Relaxed structures from a DFT study of Pb on Si's site at the intrinsic stacking fault on (111) in SiC (F-43m)

They can include metastable forms, forms that only their symmetry keeps from distorting, and reference structures, such as a clean host or a free molecule. Many lattices were held, and may come from another functional. Learned potentials proposed many of the starting structures, and made any amorphous part.

A periodic cell with the fault and a point defect at one site (132 C, 1 Pb and 131 Si atoms), relaxed in r2SCAN:
264
Lattice="9.2362 -5.3325 0 0 10.6651 0 0 0 27.6685" pbc="T T T"
C 4.619 -2.667 1.878
C 7.698 -2.667 1.878
C 0.001 -0.001 1.878
C 3.08 0 1.879
C 6.159 -0.001 1.878
C 1.541 2.666 1.879
C 4.619 2.665 1.879
C 7.698 2.665 1.878
C 0.001 5.332 1.878
C 3.08 5.332 1.878
C 6.158 5.332 1.878
C 1.54 7.998 1.878
Si 6.159 -3.556 2.504
Si 1.54 -0.889 2.504
Si 4.619 -0.889 2.504
Si 7.698 -0.889 2.504
Si 0.001 1.777 2.504
Si 3.08 1.777 2.505
Si 6.158 1.777 2.504
Si 1.541 4.443 2.504
Si 4.619 4.443 2.504
Si 7.698 4.443 2.504
Si 0.001 7.109 2.504
Si 3.08 7.11 2.504
C 6.159 -3.556 4.387
C 1.541 -0.889 4.387
C 4.619 -0.889 4.388
C 7.698 -0.89 4.388
C 0.002 1.777 4.388
C 3.08 1.777 4.389
C 6.158 1.777 4.388
C 1.541 4.443 4.388
C 4.619 4.443 4.388
C 7.698 4.443 4.388
C 0.001 7.11 4.387
C 3.08 7.11 4.388
Si 7.698 -4.444 5.012
Si 3.08 -1.777 5.013
Si 6.158 -1.778 5.012
Si 1.541 0.888 5.014
Si 4.619 0.888 5.014
Si 7.698 0.888 5.012
Si 0.002 3.554 5.014
Si 3.08 3.554 5.014
Si 6.158 3.554 5.013
Si 1.54 6.22 5.012
Si 4.619 6.22 5.012
Si 0.001 8.887 5.012
C 7.699 -4.443 6.896
C 3.08 -1.777 6.898
C 6.157 -1.778 6.895
C 1.54 0.888 6.899
C 4.619 0.888 6.899
C 7.697 0.889 6.895
C 0.002 3.554 6.898
C 3.08 3.555 6.899
C 6.158 3.554 6.898
C 1.54 6.22 6.896
C 4.619 6.22 6.895
C 0.002 8.887 6.895
Si 7.696 -2.665 7.52
Si 0.001 -0.001 7.522
Si 3.08 0.001 7.525
Si 6.159 -0.001 7.522
Si 1.541 2.665 7.525
Si 4.618 2.665 7.525
Si 7.699 2.667 7.52
Si -0.001 5.333 7.52
Si 3.08 5.333 7.522
Si 6.16 5.333 7.52
Si 1.541 7.996 7.52
Si 4.619 7.997 7.52
C 7.694 -2.664 9.402
C 0.001 0 9.406
C 3.079 0 9.411
C 6.158 0 9.406
C 9.232 0.001 9.402
C 1.54 2.666 9.411
C 4.619 2.666 9.411
C 7.702 2.669 9.402
C 3.08 5.332 9.406
C 6.163 5.334 9.402
C 1.541 7.994 9.402
C 4.618 7.994 9.402
Si 6.158 -3.555 10.031
Si 9.23 -3.552 10.026
Si 4.62 -0.897 10.026
Si 7.696 -0.888 10.034
Si 3.08 1.777 10.045
Si 6.166 1.781 10.026
Si 1.534 4.448 10.026
Si 4.625 4.448 10.026
Si 7.699 4.444 10.034
Si 0.001 7.11 10.031
Si 3.08 7.108 10.034
Si 1.539 9.768 10.026
C 6.158 -3.555 11.915
C 9.22 -3.55 11.903
C 4.622 -0.905 11.902
C 7.698 -0.889 11.922
C 3.079 1.777 11.949
C 6.174 1.782 11.902
C 7.697 4.443 11.922
C 1.527 4.455 11.903
C 4.631 4.455 11.903
C 0 7.11 11.915
C 3.079 7.11 11.922
C 1.536 9.76 11.903
Si 1.502 0.867 12.517
Si 4.656 0.867 12.517
Si 3.079 3.599 12.517
Si 3.079 -1.776 12.55
Si 6.163 -1.785 12.553
Si 7.706 0.887 12.553
Si 9.231 3.548 12.553
Si 0.002 3.554 12.55
Si 6.156 3.554 12.55
Si 1.536 6.229 12.553
Si 4.622 6.229 12.553
Si 7.688 6.22 12.553
C 3.079 -1.764 14.449
C 6.187 -1.806 14.448
C 1.329 0.767 14.363
C 4.83 0.767 14.363
C 7.736 0.877 14.448
C 0.013 3.548 14.449
C 6.145 3.548 14.448
C 9.207 3.527 14.448
C 3.079 3.798 14.363
C 7.658 6.21 14.448
C 1.53 6.26 14.448
C 4.628 6.26 14.448
Si 6.158 -3.555 15.085
Si 9.182 -3.572 15.076
Si 4.66 -0.928 15.076
Si 7.709 -0.896 15.079
Pb 3.079 1.777 15.112
Si 6.212 1.76 15.076
Si 7.686 4.437 15.079
Si 1.527 4.499 15.076
Si 4.631 4.499 15.076
Si 0 7.11 15.085
Si 3.079 7.123 15.079
Si 1.498 9.737 15.076
C 6.158 -3.556 16.981
C 1.536 -0.885 16.978
C 4.623 -0.885 16.978
C 7.701 -0.892 16.976
C 0.002 1.772 16.978
C 6.156 1.771 16.978
C 1.546 4.444 16.978
C 4.613 4.444 16.978
C 7.693 4.441 16.976
C 0.001 7.11 16.981
C 3.079 7.114 16.976
C 3.08 1.777 17.261
Si 3.079 -1.774 17.604
Si 6.163 -1.779 17.609
Si 7.7 0.885 17.609
Si 0.004 3.552 17.604
Si 6.154 3.553 17.604
Si 9.232 3.554 17.609
Si 1.542 6.225 17.609
Si 4.617 6.225 17.609
Si 7.695 6.217 17.609
Si 1.515 0.874 17.673
Si 4.644 0.874 17.673
Si 3.079 3.584 17.673
C 3.079 -1.774 19.494
C 6.162 -1.778 19.497
C 1.52 0.877 19.543
C 4.638 0.877 19.543
C 7.7 0.885 19.497
C 0.003 3.553 19.494
C 3.079 3.577 19.543
C 6.155 3.553 19.494
C 9.232 3.554 19.497
C 1.542 6.224 19.497
C 4.617 6.225 19.497
C 7.695 6.217 19.497
Si 4.62 -2.663 20.123
Si 7.7 -2.67 20.123
Si 3.079 -0.004 20.142
Si 6.171 -0.008 20.146
Si 1.537 2.668 20.142
Si 4.622 2.667 20.142
Si 7.695 2.663 20.123
Si 0.004 5.332 20.123
Si 3.079 5.347 20.146
Si 6.154 5.332 20.123
Si 9.224 5.324 20.147
Si 1.538 8.002 20.123
C 4.619 -2.665 22.011
C 7.699 -2.668 22.011
C 3.079 -0.002 22.024
C 6.166 -0.005 22.026
C 1.538 2.667 22.024
C 4.62 2.667 22.024
C 7.696 2.664 22.011
C 0.003 5.331 22.011
C 3.079 5.341 22.026
C 6.156 5.331 22.011
C 9.228 5.327 22.027
C 1.539 8.001 22.011
Si 6.158 -3.555 22.637
Si 9.235 -3.557 22.645
Si 4.621 -0.89 22.645
Si 7.703 -0.892 22.644
Si 3.079 1.777 22.646
Si 6.16 1.775 22.645
Si 1.541 4.446 22.645
Si 4.618 4.446 22.645
Si 7.692 4.44 22.645
Si 0 7.11 22.637
Si 3.079 7.116 22.644
Si 1.537 9.775 22.645
C 6.158 -3.556 24.523
C 4.62 -0.89 24.528
C 7.701 -0.891 24.528
C 0 1.776 24.529
C 3.079 1.777 24.529
C 6.159 1.776 24.528
C 1.54 4.444 24.529
C 4.619 4.444 24.529
C 7.694 4.441 24.528
C 0.001 7.109 24.523
C 3.08 7.113 24.528
C 1.539 9.775 24.529
Si 3.079 -1.776 25.155
Si 6.16 -1.779 25.152
Si 1.54 0.888 25.153
Si 4.619 0.888 25.153
Si 7.699 0.887 25.152
Si 0.002 3.554 25.155
Si 3.079 3.555 25.153
Si 6.157 3.554 25.155
Si 1.54 6.222 25.152
Si 4.619 6.222 25.152
Si 7.696 6.22 25.152
Si -0.001 8.886 25.152
C 7.697 -4.445 27.037
C 3.08 -1.777 27.038
C 6.159 -1.778 27.037
C 1.54 0.888 27.037
C 4.619 0.888 27.037
C 7.698 0.888 27.036
C 0.002 3.554 27.038
C 3.08 3.555 27.037
C 6.158 3.554 27.038
C 1.54 6.221 27.036
C 4.619 6.222 27.036
C 0 8.887 27.037
Si 4.619 -2.666 27.663
Si 7.698 -2.667 27.663
Si 0 -0.001 27.662
Si 3.08 0 27.663
Si 6.159 -0.001 27.662
Si 1.541 2.665 27.663
Si 4.619 2.665 27.663
Si 7.698 2.665 27.663
Si 0.002 5.332 27.663
Si 3.08 5.333 27.662
Si 6.158 5.332 27.663
Si 1.54 7.999 27.662

A periodic cell with the fault and a point defect at one site (132 C, 1 Pb and 131 Si atoms), relaxed in r2SCAN:
264
Lattice="9.2362 -5.3325 0 0 10.6651 0 0 0 27.6685" pbc="T T T"
C 4.618 -2.667 1.874
C 7.697 -2.667 1.875
C 0.001 0 1.873
C 3.078 0 1.873
C 6.158 0 1.874
C 1.539 2.665 1.873
C 4.618 2.666 1.875
C 7.697 2.666 1.874
C 0 5.332 1.874
C 3.079 5.332 1.874
C 6.158 5.332 1.874
C 1.54 7.998 1.875
Si 6.157 -3.556 2.5
Si 1.539 -0.889 2.499
Si 4.617 -0.889 2.497
Si 7.697 -0.889 2.5
Si 0 1.777 2.499
Si 3.079 1.777 2.499
Si 6.158 1.777 2.5
Si 1.54 4.442 2.497
Si 4.618 4.443 2.5
Si 7.698 4.444 2.497
Si 0 7.109 2.5
Si 3.079 7.109 2.5
C 6.156 -3.555 4.385
C 1.539 -0.889 4.383
C 4.616 -0.888 4.38
C 7.696 -0.889 4.385
C 0 1.777 4.383
C 3.078 1.777 4.383
C 6.158 1.777 4.385
C 1.539 4.44 4.38
C 4.619 4.443 4.385
C 7.699 4.444 4.38
C 0 7.108 4.385
C 3.078 7.109 4.385
Si 7.697 -4.445 5.008
Si 3.078 -1.778 5.008
Si 6.153 -1.776 5.006
Si 1.539 0.888 5.01
Si 4.618 0.888 5.008
Si 7.697 0.888 5.012
Si 0 3.554 5.008
Si 3.078 3.554 5.008
Si 6.162 3.557 5.006
Si 1.539 6.216 5.006
Si 4.618 6.221 5.012
Si 0 8.887 5.008
C 7.697 -4.443 6.893
C 6.148 -1.773 6.887
C 9.234 -1.78 6.893
C 1.539 0.888 6.896
C 4.617 0.89 6.893
C 7.696 0.888 6.899
C 3.08 3.553 6.893
C 6.167 3.56 6.887
C 1.539 6.209 6.887
C 4.618 6.221 6.899
C 0.002 8.886 6.893
C 3.076 8.886 6.893
Si 7.684 -2.66 7.505
Si 0 -0.001 7.521
Si 3.078 -0.001 7.521
Si 6.153 0.002 7.522
Si 1.539 2.665 7.521
Si 4.63 2.673 7.505
Si 7.701 2.667 7.522
Si -0.001 5.327 7.522
Si 3.079 5.327 7.522
Si 6.161 5.335 7.522
Si 1.539 7.984 7.505
Si 4.614 8 7.522
C 7.669 -2.651 9.377
C 0.002 0.001 9.411
C 3.076 0.001 9.411
C 6.151 0.006 9.41
C 9.234 -0.01 9.41
C 1.539 2.663 9.411
C 4.645 2.682 9.377
C 7.706 2.668 9.41
C 3.081 5.323 9.41
C 6.164 5.339 9.41
C 1.539 7.967 9.377
C 4.609 8.001 9.41
Si 6.147 -3.548 10.034
Si 9.198 -3.533 9.997
Si 4.613 -0.886 10.041
Si 7.685 -0.884 10.034
Si 3.117 1.799 9.997
Si 6.168 1.784 10.035
Si 1.539 4.438 10.041
Si 4.629 4.449 10.035
Si 7.701 4.446 10.041
Si 0.001 7.097 10.035
Si 3.077 7.097 10.035
Si 1.539 9.732 9.997
C 9.023 -3.432 11.838
C 3.293 1.901 11.838
C 1.54 9.53 11.838
C 4.606 -0.882 11.932
C 7.665 -0.863 11.925
C 9.23 1.736 11.925
C 6.197 1.792 11.925
C 1.54 4.43 11.932
C 4.651 4.47 11.925
C 7.709 4.451 11.932
C 3.086 7.069 11.925
C 6.119 7.125 11.925
Si 6.145 -1.77 12.563
Si 9.193 -1.738 12.556
Pb 1.54 0.889 12.564
Si 4.674 0.907 12.556
Si 7.697 0.889 12.56
Si 9.224 3.497 12.556
Si 3.123 3.595 12.556
Si 6.171 3.563 12.563
Si 1.54 6.206 12.562
Si 4.619 6.221 12.56
Si 7.641 6.239 12.556
Si 3.092 8.83 12.556
C 7.699 -4.439 14.456
C 6.155 -1.775 14.458
C 9.234 -1.781 14.456
C 4.617 0.894 14.456
C 7.698 0.889 14.456
C 3.083 3.552 14.456
C 6.161 3.557 14.458
C 1.54 6.218 14.458
C 4.619 6.222 14.456
C 0.006 8.887 14.456
C 3.074 8.887 14.456
C 1.54 0.889 14.718
Si 6.156 -3.553 15.092
Si 4.615 -0.886 15.09
Si 7.695 -0.887 15.092
Si 6.161 1.779 15.092
Si 1.54 4.44 15.09
Si 4.622 4.446 15.092
Si 7.701 4.446 15.09
Si 0.001 7.107 15.092
Si 3.079 7.107 15.092
Si 9.214 -3.541 15.15
Si 3.102 1.791 15.15
Si 1.54 9.751 15.15
C 6.156 -3.553 16.985
C 9.219 -3.544 17.027
C 4.616 -0.886 16.986
C 7.696 -0.886 16.985
C 3.098 1.789 17.026
C 6.161 1.779 16.985
C 1.541 4.44 16.986
C 4.622 4.446 16.985
C 7.702 4.447 16.986
C 0.001 7.108 16.985
C 3.08 7.108 16.985
C 1.541 9.756 17.027
Si 6.157 -1.776 17.611
Si 9.233 -1.769 17.627
Si 1.541 0.889 17.622
Si 4.628 0.89 17.627
Si 7.698 0.889 17.612
Si 9.233 3.548 17.627
Si 3.085 3.563 17.627
Si 6.161 3.557 17.611
Si 1.541 6.22 17.611
Si 4.619 6.222 17.612
Si 7.689 6.222 17.627
Si 3.084 8.881 17.627
C 3.085 -1.78 19.508
C 6.16 -1.777 19.497
C 1.541 0.889 19.506
C 4.624 0.887 19.508
C 7.698 0.889 19.498
C 0.001 3.561 19.508
C 3.08 3.561 19.508
C 6.158 3.555 19.497
C 9.233 3.553 19.508
C 1.541 6.223 19.497
C 4.62 6.222 19.498
C 7.694 6.219 19.508
Si 4.622 -2.667 20.129
Si 7.698 -2.665 20.128
Si 0 0 20.13
Si 3.082 0 20.13
Si 6.162 -0.001 20.129
Si 1.541 2.669 20.13
Si 4.62 2.667 20.128
Si 7.695 2.666 20.129
Si 0.002 5.337 20.129
Si 3.08 5.336 20.129
Si 6.156 5.331 20.129
Si 1.541 7.999 20.128
C 4.622 -2.667 22.014
C 7.698 -2.666 22.013
C 0.001 0 22.014
C 3.081 0 22.014
C 6.161 -0.001 22.014
C 1.541 2.667 22.014
C 4.62 2.667 22.013
C 7.696 2.666 22.014
C 0.002 5.335 22.014
C 3.08 5.335 22.014
C 6.157 5.332 22.014
C 1.541 7.999 22.013
Si 6.16 -3.555 22.639
Si 1.541 -0.888 22.639
Si 4.621 -0.889 22.639
Si 7.699 -0.888 22.639
Si 0.001 1.778 22.639
Si 3.08 1.778 22.639
Si 6.158 1.777 22.639
Si 1.541 4.445 22.639
Si 4.618 4.444 22.639
Si 7.697 4.444 22.639
Si 0.001 7.111 22.639
Si 3.081 7.111 22.639
C 6.159 -3.555 24.523
C 1.541 -0.889 24.523
C 4.62 -0.889 24.523
C 7.698 -0.889 24.523
C 0.001 1.778 24.523
C 3.08 1.778 24.523
C 6.158 1.777 24.523
C 1.54 4.444 24.523
C 4.619 4.444 24.523
C 7.698 4.444 24.523
C 0.001 7.111 24.523
C 3.08 7.111 24.523
Si 7.698 -4.444 25.149
Si 3.08 -1.777 25.149
Si 6.159 -1.778 25.149
Si 1.54 0.889 25.148
Si 4.619 0.889 25.149
Si 7.698 0.889 25.148
Si 0.001 3.555 25.149
Si 3.08 3.555 25.149
Si 6.158 3.555 25.149
Si 1.54 6.222 25.149
Si 4.619 6.221 25.148
Si 0.001 8.888 25.149
C 7.697 -4.444 27.033
C 3.079 -1.778 27.033
C 6.158 -1.778 27.033
C 1.54 0.888 27.032
C 4.619 0.888 27.033
C 7.697 0.888 27.033
C 0.001 3.555 27.033
C 3.079 3.555 27.033
C 6.158 3.555 27.033
C 1.54 6.221 27.033
C 4.619 6.221 27.033
C 0.001 8.887 27.033
Si 4.619 -2.667 27.658
Si 7.697 -2.667 27.659
Si 0.001 0 27.658
Si 3.079 0 27.658
Si 6.158 0 27.658
Si 1.54 2.666 27.658
Si 4.619 2.666 27.658
Si 7.697 2.666 27.658
Si 0 5.332 27.658
Si 3.079 5.332 27.658
Si 6.158 5.332 27.658
Si 1.54 7.999 27.659

A periodic cell with the fault and a point defect at one site (132 C, 1 Pb and 131 Si atoms), relaxed in r2SCAN:
264
Lattice="9.2362 -5.3325 0 0 10.6651 0 0 0 27.6685" pbc="T T T"
Si 4.62 -2.667 -0.002
Si 7.699 -2.668 0
Si 0 -0.001 -0.001
Si 3.08 -0.001 -0.001
Si 6.159 -0.001 -0.002
Si 1.54 2.666 -0.001
Si 4.618 2.665 0
Si 7.696 2.665 -0.002
Si 0.001 5.333 -0.002
Si 3.08 5.333 -0.002
Si 6.157 5.331 -0.002
Si 1.54 7.999 0
C 4.62 -2.667 1.883
C 7.698 -2.667 1.884
C 0.001 -0.001 1.883
C 3.08 -0.001 1.883
C 6.159 -0.001 1.883
C 1.54 2.666 1.883
C 4.618 2.665 1.884
C 7.697 2.665 1.882
C 0.001 5.333 1.883
C 3.08 5.332 1.883
C 6.158 5.332 1.882
C 1.54 7.999 1.884
Si 6.159 -3.556 2.508
Si 1.54 -0.889 2.509
Si 4.619 -0.89 2.508
Si 7.698 -0.89 2.508
Si 0.001 1.777 2.509
Si 3.079 1.777 2.509
Si 6.158 1.777 2.508
Si 1.54 4.443 2.508
Si 4.619 4.443 2.508
Si 7.697 4.443 2.508
Si 0.001 7.11 2.508
Si 3.08 7.11 2.508
C 6.158 -3.556 4.392
C 1.54 -0.889 4.392
C 4.619 -0.89 4.392
C 7.698 -0.89 4.392
C 0.001 1.776 4.392
C 3.079 1.777 4.392
C 6.158 1.777 4.392
C 1.54 4.443 4.392
C 4.619 4.443 4.392
C 7.697 4.443 4.392
C 0.001 7.11 4.392
C 3.08 7.11 4.392
Si 7.698 -4.445 5.017
Si 3.08 -1.778 5.017
Si 6.159 -1.779 5.017
Si 1.54 0.888 5.018
Si 4.619 0.888 5.017
Si 7.698 0.888 5.017
Si 0.001 3.554 5.017
Si 3.079 3.554 5.017
Si 6.158 3.554 5.017
Si 1.54 6.221 5.017
Si 4.619 6.221 5.017
Si 0.001 8.887 5.017
C 7.698 -4.445 6.901
C 3.079 -1.778 6.901
C 6.158 -1.779 6.901
C 1.54 0.888 6.902
C 4.618 0.888 6.901
C 7.697 0.888 6.9
C 0.001 3.554 6.901
C 3.079 3.554 6.901
C 6.158 3.554 6.901
C 1.54 6.221 6.901
C 4.619 6.22 6.9
C 0.001 8.887 6.901
Si 4.619 -2.667 7.525
Si 7.698 -2.667 7.527
Si 0.001 -0.001 7.528
Si 3.079 -0.001 7.528
Si 6.158 -0.001 7.525
Si 1.54 2.665 7.528
Si 4.618 2.665 7.527
Si 7.698 2.665 7.525
Si 0 5.332 7.525
Si 3.08 5.332 7.525
Si 6.158 5.332 7.525
Si 1.54 7.999 7.527
C 7.698 -2.668 9.411
C 0 -0.001 9.412
C 3.079 -0.001 9.412
C 6.158 0 9.408
C 1.54 2.665 9.412
C 4.618 2.665 9.411
C 7.698 2.665 9.408
C 0 5.331 9.408
C 3.08 5.331 9.408
C 6.158 5.332 9.408
C 1.54 7.999 9.411
C 4.618 7.998 9.408
Si 6.157 -3.555 10.033
Si 1.54 -0.889 10.039
Si 4.62 -0.89 10.032
Si 7.696 -0.889 10.033
Si 0.001 1.776 10.039
Si 3.078 1.776 10.039
Si 6.159 1.777 10.033
Si 1.54 4.445 10.032
Si 4.62 4.443 10.033
Si 7.696 4.442 10.032
Si 0 7.108 10.033
Si 3.079 7.108 10.033
C 6.155 -3.555 11.916
C 4.621 -0.891 11.913
C 7.695 -0.888 11.916
C 0 1.777 11.925
C 3.079 1.777 11.925
C 6.16 1.778 11.916
C 1.539 4.446 11.913
C 4.621 4.444 11.916
C 7.694 4.441 11.913
C 0 7.106 11.916
C 3.079 7.106 11.916
C 1.539 9.775 11.925
Si 4.626 0.885 12.543
Si 7.697 0.888 12.549
Si 9.23 3.549 12.543
Si -0.001 3.562 12.543
Si 3.08 3.562 12.543
Si 4.618 6.22 12.549
Si 7.689 6.217 12.543
Si 3.085 8.882 12.543
Si 6.158 -1.779 12.551
Si 1.539 0.888 12.564
Si 6.157 3.554 12.551
Si 1.539 6.222 12.551
C 6.158 -1.779 14.444
C 9.233 -1.762 14.425
C 4.635 0.882 14.425
C 7.697 0.888 14.437
C 9.223 3.543 14.425
C 3.082 3.571 14.425
C 6.157 3.554 14.444
C 1.539 6.221 14.444
C 4.618 6.22 14.437
C 7.68 6.215 14.425
C 3.092 8.875 14.424
C 1.539 0.888 14.472
Si 9.198 -3.534 15.038
Si 3.118 1.799 15.038
Si 1.539 9.731 15.038
Si 4.617 -0.889 15.07
Si 7.692 -0.882 15.075
Si 6.166 1.777 15.075
Si 9.232 1.769 15.075
Si 1.539 4.442 15.07
Si 7.698 4.443 15.07
Si 4.623 4.45 15.075
Si 3.082 7.101 15.075
Si 6.149 7.11 15.075
C 9.026 -3.435 16.886
C 3.29 1.898 16.885
C 1.54 9.532 16.885
C 4.609 -0.884 16.967
C 7.67 -0.862 16.97
C 9.226 1.739 16.97
C 6.195 1.787 16.97
C 1.539 4.432 16.967
C 7.706 4.448 16.967
C 4.646 4.471 16.97
C 3.089 7.072 16.97
C 6.12 7.119 16.97
Si 6.149 -1.773 17.597
Si 9.2 -1.737 17.593
Pb 1.54 0.888 17.629
Si 4.673 0.899 17.593
Si 7.697 0.888 17.603
Si 9.219 3.502 17.594
Si 3.116 3.596 17.593
Si 6.167 3.559 17.597
Si 1.539 6.21 17.597
Si 4.618 6.22 17.603
Si 7.642 6.231 17.593
Si 3.097 8.834 17.594
C 7.699 -4.445 19.49
C 3.079 -1.776 19.49
C 6.157 -1.778 19.488
C 4.617 0.887 19.49
C 7.697 0.888 19.494
C 0.002 3.553 19.49
C 3.077 3.553 19.49
C 6.159 3.554 19.488
C 1.54 6.22 19.488
C 4.618 6.22 19.494
C 0.001 8.889 19.49
C 1.54 0.888 19.777
Si 4.62 -2.667 20.123
Si 7.697 -2.667 20.12
Si 6.159 -0.002 20.123
Si 4.619 2.665 20.12
Si 7.696 2.665 20.123
Si 0.001 5.333 20.123
Si 3.078 5.333 20.123
Si 6.157 5.33 20.123
Si 1.54 7.998 20.12
Si 3.103 -0.015 20.184
Si 1.54 2.693 20.184
Si 9.212 5.318 20.184
C 4.622 -2.667 22.012
C 7.699 -2.668 22.01
C 6.16 -0.004 22.012
C 4.617 2.665 22.01
C 7.694 2.665 22.012
C 0.002 5.335 22.012
C 3.078 5.335 22.012
C 6.156 5.329 22.012
C 1.54 8 22.01
C 3.1 -0.013 22.056
C 1.54 2.689 22.056
C 9.216 5.32 22.056
Si 7.7 -0.89 22.639
Si 6.156 1.774 22.639
Si 4.616 4.443 22.639
Si -0.001 7.112 22.639
Si 3.08 7.112 22.639
Si 6.16 7.107 22.639
Si 9.234 -3.554 22.655
Si 4.631 -0.897 22.661
Si 3.082 1.779 22.655
Si 7.685 4.436 22.661
Si 1.54 4.458 22.661
Si 1.54 9.772 22.655
C 6.16 -3.557 24.526
C 9.235 -3.555 24.537
C 4.627 -0.894 24.541
C 7.699 -0.89 24.526
C 3.081 1.778 24.537
C 6.157 1.776 24.526
C 4.617 4.443 24.526
C 7.69 4.439 24.541
C 1.54 4.452 24.541
C 0 7.111 24.526
C 3.08 7.111 24.526
C 1.54 9.774 24.537
Si 3.082 -1.779 25.159
Si 6.163 -1.781 25.159
Si 1.54 0.888 25.159
Si 4.62 0.886 25.159
Si 7.697 0.888 25.152
Si 0.001 3.557 25.159
Si 3.079 3.557 25.159
Si 6.153 3.551 25.159
Si 9.235 3.554 25.159
Si 1.54 6.227 25.159
Si 4.619 6.221 25.152
Si 7.696 6.219 25.159
C 7.697 -4.445 27.043
C 3.08 -1.779 27.043
C 6.161 -1.78 27.043
C 1.54 0.888 27.043
C 4.62 0.888 27.043
C 7.698 0.888 27.038
C 0.001 3.555 27.043
C 3.08 3.555 27.043
C 6.155 3.553 27.043
C 1.54 6.224 27.043
C 4.619 6.221 27.038
C 0 8.886 27.043
